Relaxed crystal structures

ZrSnF6 (R-3), relaxed in r2SCAN:
{"group": "R-3", "cell": {"a": 6.061, "c": 15.379}, "sites": [["Zr", "3a", 0, 0, 0], ["Sn", "3b", 0, 0, 0.5], ["F", "18f", 0.0295, 0.4471, 0.7425]]}

GaTaF6 (R-3), relaxed in r2SCAN:
{"group": "R-3", "cell": {"a": 5.305, "c": 17.441}, "sites": [["Ga", "3a", 0, 0, 0], ["Ta", "3b", 0, 0, 0.5], ["F", "18f", 0.3351, 0.3755, 0.1027]]}

LuInF6 (Imma), relaxed in r2SCAN:
{"group": "Imma", "cell": {"a": 8.123, "b": 7.916, "c": 11.352}, "sites": [["In", "4a", 0, 0, 0], ["Lu", "4c", 0.25, 0.25, 0.25], ["F", "4e", 0, 0.25, -0.057], ["F", "4e", 0, 0.25, 0.3078], ["F", "16j", 0.1778, 0.0647, 0.1234]]}

InPaF6 (R-3), relaxed in r2SCAN:
{"group": "R-3", "cell": {"a": 5.326, "c": 19.868}, "sites": [["In", "3a", 0, 0, 0], ["Pa", "3b", 0, 0, 0.5], ["F", "18f", 0.3289, 0.3481, 0.103]]}

CdZrF6 (R-3), relaxed in r2SCAN:
{"group": "R-3", "cell": {"a": 5.616, "c": 14.869}, "sites": [["Cd", "3a", 0, 0, 0], ["Zr", "3b", 0, 0, 0.5], ["F", "18f", 0.276, 0.3499, 0.0881]]}

InMoF6 (Imma), relaxed in r2SCAN:
{"group": "Imma", "cell": {"a": 7.804, "b": 7.851, "c": 11.063}, "sites": [["In", "4a", 0, 0, 0], ["Mo", "4c", 0.25, 0.25, 0.25], ["F", "4e", 0, 0.25, -0.0608], ["F", "4e", 0, 0.25, 0.3065], ["F", "16j", 0.1868, 0.0663, 0.1253]]}

InMoF6 (Imma), relaxed in PBEsol:
{"group": "Imma", "cell": {"a": 7.778, "b": 7.833, "c": 11.017}, "sites": [["In", "4a", 0, 0, 0], ["Mo", "4c", 0.25, 0.25, 0.25], ["F", "4e", 0, 0.25, -0.0636], ["F", "4e", 0, 0.25, 0.3029], ["F", "16j", 0.1897, 0.0665, 0.1255]]}
